Relaxed structures: Fm-3m AcH2(111) on P63/mmc Mg(10-10)

9 cells of AcH2(111) on 8 of Mg(10-10), with [1-10] along [1-21-3]; the film is strained by +0.4% and −3.4% in the plane and +0.9% along its normal. The learned potential PET-MAD placed the film on the substrate, for up to three pairs of terminations. DFT then relaxed up to 6 Å on each side of the interface, with the rest of the substrate held and the rest of the film rigid, and the same atoms of each slab alone.

The interface (36 Ac, 72 H and 80 Mg atoms), relaxed in r2SCAN+rVV10:
188
Lattice="6.2835 10.473 0 -6.2835 10.473 0 0 0 40.32" pbc="T T F"
Mg -0.004 3.925 7.406
Mg -3.146 9.161 7.406
Mg -0.004 9.161 7.406
Mg 3.138 9.161 7.406
Mg -3.146 14.398 7.406
Mg -0.004 14.398 7.406
Mg 3.138 14.398 7.406
Mg -0.004 19.634 7.406
Mg -1.575 6.543 8.17
Mg 1.567 6.543 8.17
Mg -4.717 11.78 8.17
Mg -1.575 11.78 8.17
Mg 1.567 11.78 8.17
Mg 4.709 11.78 8.17
Mg -1.575 17.016 8.17
Mg 1.567 17.016 8.17
Mg -1.574 3.926 10.097
Mg 1.568 3.927 10.097
Mg -4.716 9.163 10.097
Mg -1.574 9.163 10.097
Mg 1.568 9.163 10.097
Mg 4.71 9.163 10.097
Mg -1.574 14.399 10.097
Mg 1.568 14.399 10.097
Mg -0.002 1.31 10.948
Mg -3.144 6.546 10.948
Mg -0.002 6.546 10.948
Mg 3.14 6.546 10.948
Mg -3.144 11.783 10.948
Mg -0.002 11.783 10.948
Mg 3.14 11.783 10.948
Mg -0.002 17.019 10.948
Mg 0 3.927 12.802
Mg -3.142 9.164 12.802
Mg 0 9.164 12.802
Mg 3.142 9.164 12.802
Mg -3.142 14.4 12.802
Mg 0 14.4 12.802
Mg 3.142 14.4 12.802
Mg 0 19.637 12.802
Mg -1.571 6.546 13.709
Mg 1.571 6.546 13.709
Mg -4.713 11.782 13.709
Mg -1.571 11.782 13.709
Mg 1.571 11.782 13.709
Mg 4.713 11.782 13.709
Mg -1.571 17.019 13.709
Mg 1.571 17.019 13.709
Mg -1.51 3.935 15.511
Mg -1.634 14.411 15.517
Mg 1.566 14.424 15.496
Mg 1.576 3.965 15.589
Mg -4.715 9.166 15.624
Mg -1.536 9.176 15.645
Mg 1.575 9.141 15.701
Mg 4.678 9.174 15.651
Mg -3.076 6.555 16.308
Mg -0.072 17.03 16.314
Mg 0.008 1.314 16.409
Mg -3.147 11.788 16.415
Mg 0.02 11.772 16.386
Mg 3.123 11.768 16.387
Mg 0.01 6.577 16.538
Mg 3.131 6.585 16.563
Mg -0.052 14.392 18.079
Mg 3.183 14.392 18.062
Mg 0.008 3.953 18.362
Mg -3.133 9.101 18.424
Mg -3.145 14.417 18.395
Mg -0.015 19.577 18.431
Mg 1.569 16.823 18.689
Mg 0.007 9.163 18.755
Mg 3.174 9.189 18.953
Mg -1.527 11.866 19
Mg 4.682 11.909 18.991
Mg -4.717 11.749 19.092
Mg 1.572 12.095 19.111
Mg -1.78 6.389 19.167
Mg -1.369 16.872 19.195
Mg 1.556 6.46 19.32
H 1.525 12.889 21.144
H -2.533 6.101 21.206
H -0.702 16.572 21.214
H 1.526 6.083 21.32
H 3.562 9.463 21.34
H -0.558 9.484 21.495
H -0.6 2.485 21.555
H -4.769 9.505 21.632
H -2.658 12.972 21.627
Ac -0.585 14.133 21.799
Ac 3.623 14.139 21.795
Ac 1.512 3.639 21.894
Ac -2.678 10.608 22.011
Ac 5.704 10.597 21.999
Ac 1.521 17.651 21.964
Ac 1.507 10.593 22.07
Ac -0.53 7.185 22.167
Ac 3.575 7.179 22.175
H 1.518 15.244 22.781
H -0.598 4.76 22.856
H -2.691 8.243 22.924
H -4.781 11.788 22.913
H -0.566 11.831 22.879
H 3.601 11.826 22.866
H -2.653 15.236 22.86
H -0.551 18.714 22.922
H 1.522 8.297 23.005
H -0.581 14.115 24.433
H 3.615 14.114 24.428
H 1.516 3.626 24.481
H -2.68 10.649 24.548
H 5.715 10.648 24.54
H 1.518 17.605 24.507
H -0.585 7.134 24.637
H 3.619 7.132 24.645
H 1.515 10.649 24.582
Ac -0.578 4.766 25.418
Ac -0.573 11.766 25.432
Ac 3.609 11.764 25.424
Ac -2.673 15.239 25.422
Ac 1.518 15.239 25.379
Ac -2.677 8.267 25.457
Ac 1.519 8.276 25.493
Ac -4.768 11.76 25.452
Ac -0.572 18.741 25.455
H -0.578 2.4 26.307
H -2.673 5.891 26.307
H 1.516 5.891 26.307
H -4.767 9.382 26.307
H -0.578 9.382 26.307
H 3.611 9.382 26.307
H -2.673 12.873 26.307
H 1.516 12.873 26.307
H -0.578 16.364 26.307
H -0.573 4.77 27.979
H -2.667 8.261 27.979
H 1.522 8.261 27.979
H -4.762 11.752 27.979
H -0.573 11.752 27.979
H 3.616 11.752 27.979
H -2.667 15.243 27.979
H 1.522 15.243 27.979
H -0.573 18.734 27.979
Ac -0.572 2.409 28.823
Ac -2.667 5.9 28.823
Ac 1.522 5.9 28.823
Ac -4.761 9.391 28.823
Ac -0.572 9.391 28.823
Ac 3.617 9.391 28.823
Ac -2.667 12.882 28.823
Ac 1.522 12.882 28.823
Ac -0.572 16.373 28.823
H 1.522 3.546 29.718
H -0.573 7.037 29.718
H 3.616 7.037 29.718
H -2.667 10.528 29.718
H 1.522 10.528 29.718
H 5.711 10.528 29.718
H -0.573 14.019 29.718
H 3.616 14.019 29.718
H 1.522 17.51 29.718
H -0.577 2.407 31.357
H -2.672 5.898 31.357
H 1.517 5.898 31.357
H -4.766 9.389 31.357
H -0.577 9.389 31.357
H 3.612 9.389 31.357
H -2.672 12.88 31.357
H 1.517 12.88 31.357
H -0.577 16.371 31.357
Ac 1.52 3.54 32.195
Ac -0.574 7.031 32.195
Ac 3.615 7.031 32.195
Ac -2.668 10.522 32.195
Ac 1.52 10.522 32.195
Ac 5.71 10.522 32.195
Ac -0.574 14.013 32.195
Ac 3.615 14.013 32.195
Ac 1.521 17.504 32.195
H -0.576 4.685 32.981
H -2.671 8.176 32.981
H 1.518 8.176 32.981
H -4.765 11.667 32.981
H -0.576 11.667 32.981
H 3.613 11.667 32.981
H -2.671 15.158 32.981
H 1.518 15.158 32.981
H -0.576 18.649 32.981

The strained slab of Fm-3m AcH2(111) alone (36 Ac and 72 H atoms), relaxed in r2SCAN+rVV10:
108
Lattice="6.2835 10.473 0 -6.2835 10.473 0 0 0 25.6" pbc="T T F"
H -0.581 2.596 6.775
H -2.676 6.087 6.776
H 1.513 6.087 6.775
H -4.77 9.578 6.775
H -0.581 9.578 6.776
H 3.608 9.578 6.775
H -2.676 13.069 6.776
H 1.514 13.069 6.775
H -0.581 16.56 6.775
Ac 1.514 3.727 7.758
Ac -0.581 7.218 7.758
Ac 3.608 7.218 7.758
Ac -2.675 10.709 7.758
Ac 1.514 10.709 7.758
Ac 5.703 10.709 7.758
Ac -0.581 14.2 7.758
Ac 3.608 14.2 7.758
Ac 1.514 17.691 7.758
H -0.581 4.856 8.528
H -2.675 8.347 8.528
H 1.514 8.347 8.528
H -4.77 11.838 8.528
H -0.581 11.838 8.528
H 3.608 11.838 8.528
H -2.675 15.329 8.528
H 1.514 15.329 8.528
H -0.581 18.82 8.528
H 1.515 3.699 10.187
H -0.58 7.19 10.187
H 3.609 7.19 10.187
H -2.674 10.681 10.187
H 1.515 10.681 10.187
H 5.704 10.681 10.187
H -0.58 14.172 10.187
H 3.609 14.172 10.187
H 1.515 17.663 10.187
Ac -0.579 4.827 11.081
Ac -2.674 8.318 11.081
Ac 1.515 8.318 11.081
Ac -4.768 11.809 11.081
Ac -0.579 11.809 11.081
Ac 3.61 11.809 11.081
Ac -2.674 15.3 11.081
Ac 1.515 15.3 11.081
Ac -0.579 18.791 11.081
H -0.58 2.457 11.966
H -2.675 5.947 11.966
H 1.514 5.947 11.966
H -4.769 9.438 11.966
H -0.58 9.438 11.966
H 3.609 9.438 11.966
H -2.675 12.93 11.966
H 1.514 12.93 11.966
H -0.58 16.421 11.966
H -0.575 4.826 13.638
H -2.669 8.317 13.638
H 1.52 8.317 13.638
H -4.764 11.808 13.638
H -0.575 11.808 13.638
H 3.614 11.808 13.638
H -2.669 15.299 13.638
H 1.52 15.299 13.638
H -0.575 18.79 13.638
Ac -0.574 2.465 14.482
Ac -2.669 5.956 14.482
Ac 1.521 5.956 14.482
Ac -4.763 9.447 14.482
Ac -0.574 9.447 14.482
Ac 3.615 9.447 14.482
Ac -2.669 12.938 14.482
Ac 1.521 12.938 14.482
Ac -0.574 16.429 14.482
H 1.52 3.602 15.376
H -0.575 7.093 15.376
H 3.614 7.093 15.376
H -2.669 10.584 15.376
H 1.52 10.584 15.376
H 5.709 10.584 15.376
H -0.575 14.075 15.376
H 3.614 14.075 15.376
H 1.52 17.566 15.376
H -0.579 2.463 17.016
H -2.674 5.954 17.016
H 1.516 5.954 17.016
H -4.768 9.445 17.016
H -0.579 9.445 17.016
H 3.61 9.445 17.016
H -2.673 12.936 17.016
H 1.516 12.936 17.016
H -0.579 16.427 17.016
Ac 1.519 3.596 17.854
Ac -0.576 7.087 17.854
Ac 3.613 7.087 17.854
Ac -2.67 10.578 17.854
Ac 1.519 10.578 17.854
Ac 5.708 10.578 17.854
Ac -0.576 14.069 17.854
Ac 3.613 14.069 17.854
Ac 1.519 17.56 17.854
H -0.578 4.741 18.64
H -2.672 8.232 18.64
H 1.517 8.232 18.64
H -4.767 11.723 18.64
H -0.578 11.723 18.64
H 3.611 11.723 18.64
H -2.672 15.214 18.64
H 1.517 15.214 18.64
H -0.578 18.705 18.64
